Relaxed surfaces of Ta7Se4S9 (R3)

Miller indices refer to the conventional cell with roughly a = 12.1 Å, c = 18.4 Å. A slab's termination, or an adsorbate's site, needn't be the most stable one. Unless it was free, the lattice is the bulk crystal's, which may come from another functional.

A (3-1-24) slab (72 S, 32 Se and 56 Ta atoms), relaxed in r2SCAN+rVV10 with the first 59 atoms held:
160
Lattice="9.2752 0 0 2.7087 27.8852 0 0 0 26.8595" pbc="T T F"
S 5.891 2.361 11.222
Se 3.959 5.083 11.379
Ta 8.272 1.844 11.493
Se 6.746 8.922 11.476
S 4.861 11.692 11.603
Ta 6.467 4.718 11.68
S 2.215 7.953 11.722
Ta 4.625 7.516 11.918
Se 9.639 10.746 11.885
S 3.06 14.495 11.894
Ta 2.929 10.275 12.047
S 7.83 13.543 12.178
Se 10.541 17.327 12.181
Ta 10.265 13.248 12.297
Se 8.734 20.149 12.385
Ta 8.388 15.919 12.541
S 5.923 16.356 12.458
S 4.165 19.241 12.607
S 6.882 22.972 12.593
Ta 6.585 18.776 12.721
S 2.392 21.997 12.842
S 5.057 25.745 12.843
S 0.461 0.628 13.015
Ta 4.828 21.622 12.992
S 9.878 24.731 13.021
Ta 7.598 25.394 13.127
Ta 3.022 24.338 13.24
S 7.962 27.74 13.228
S 7.933 3.498 13.269
Se 3.352 2.527 13.439
Ta 10.406 27.147 13.42
S 6.109 6.325 13.548
Ta 5.897 2.187 13.674
Se 1.537 5.321 13.666
S 4.267 9.119 13.742
Ta 4.069 4.946 13.948
S 9.096 8.179 13.96
Se 2.472 11.943 13.993
Ta 2.269 7.712 14.179
S 7.245 11.034 14.217
S 9.833 14.732 14.182
Se 5.313 13.756 14.374
Ta 9.626 10.518 14.488
Se 8.1 17.595 14.471
S 6.216 20.366 14.598
Ta 7.822 13.392 14.675
S 3.569 16.626 14.716
Ta 5.98 16.189 14.913
Se 10.994 19.419 14.88
S 4.414 23.169 14.889
Ta 4.283 18.948 15.041
S 9.185 22.216 15.173
Se 2.62 26.001 15.176
Ta 2.344 21.921 15.292
Se 7.38 0.937 15.38
Ta 9.742 24.592 15.536
S 7.277 25.029 15.453
S 2.81 0.029 15.602
S 5.527 3.76 15.588
S 6.321 15.034 6.835
S 4.46 17.872 7.031
Se 2.505 20.638 6.968
Se 3.369 13.197 7.383
S 9.78 23.444 7.354
Se 3.814 0.673 7.644
S 2.396 3.287 7.701
S 1.324 5.111 7.743
Se 1.654 16.022 7.652
Ta 5.731 13.098 7.902
Se 8.628 7.226 8.022
S 9.197 18.777 7.958
Se 6.79 10.873 8.087
Ta 4.183 15.736 8.055
S 7.353 21.455 8.227
Se 5.61 24.406 8.216
Ta 2.399 18.392 8.27
Ta 9.844 21.058 8.475
S 3.556 27.175 8.736
Se 8.358 2.142 8.768
Ta 8.034 23.637 8.794
Ta 1.632 1.58 9.139
Ta 5.89 26.795 9.105
S 6.449 4.805 9.175
Ta 8.92 4.592 9.287
S 4.64 7.75 9.342
S 2.815 10.538 9.544
Ta 6.96 7.095 9.698
Ta 5.149 10.104 9.842
S 10.276 13.336 9.814
S 5.448 14.354 9.832
Ta 3.421 12.913 10.036
S 8.497 16.094 9.989
S 3.664 17.131 10.003
S 11.123 19.876 10.14
Ta 6.223 16.759 10.237
S 6.602 19.076 10.197
Ta 1.659 15.655 10.26
Ta 9.05 18.506 10.435
Se 4.722 21.769 10.404
S 9.376 22.594 10.436
S 7.555 25.511 10.526
Se 2.925 24.522 10.644
Ta 7.247 21.371 10.711
S 2.883 0.463 10.907
Ta 5.455 24.165 10.947
Se 1.127 3.353 10.971
S 10.413 27.402 10.961
S 8.52 6.037 11.228
Ta 3.569 26.953 11.203
Ta 7.957 27.452 15.737
S 0.964 2.794 15.771
S 8.525 5.51 15.836
S 3.689 6.53 15.855
Ta 3.446 2.413 16.033
S 1.81 9.292 16.037
Ta 6.237 6.176 16.079
S 6.573 8.577 16.07
Ta 1.639 5.161 16.239
S 9.282 12.172 16.277
Ta 9.037 7.943 16.389
S 7.495 15.037 16.485
Se 4.633 11.171 16.55
Se 2.933 14.014 16.578
Ta 7.254 10.884 16.675
S 5.652 17.811 16.749
S 10.478 16.903 16.85
Ta 5.486 13.642 16.957
Se 3.914 20.66 16.987
S 8.644 19.648 17.11
Ta 3.639 16.466 17.161
S 11.162 23.458 17.167
Ta 11.041 19.328 17.438
S 4.948 1.26 17.641
Ta 9.367 21.796 17.633
Se 9.585 26.287 17.557
Ta 7.401 25.24 17.83
Ta 5.774 27.789 17.904
S 3.013 3.929 17.979
Ta 1.12 2.544 18.066
Ta 8.282 5.565 18.19
Se 1.205 6.772 18.271
Ta 6.705 8.204 18.406
S 5.933 5.919 18.493
Se 8.746 9.596 18.458
Se 7.354 22.891 18.623
S 6.87 12.467 18.737
Ta 7.688 14.883 18.815
Se 0.802 0.268 18.914
S 5.121 15.247 18.933
Ta 4.9 11.228 18.996
Ta 3.021 14.112 19.017
S 9.857 14.062 19.058
Ta 10.499 16.429 19.108
S 3.028 17.935 19.212
S 10.816 20.991 19.257
S 8.726 3.573 19.357
S 8.179 16.998 19.569
S 6.481 26.302 19.647
S 5.291 9.185 20.035
S 3.175 12.088 20.257
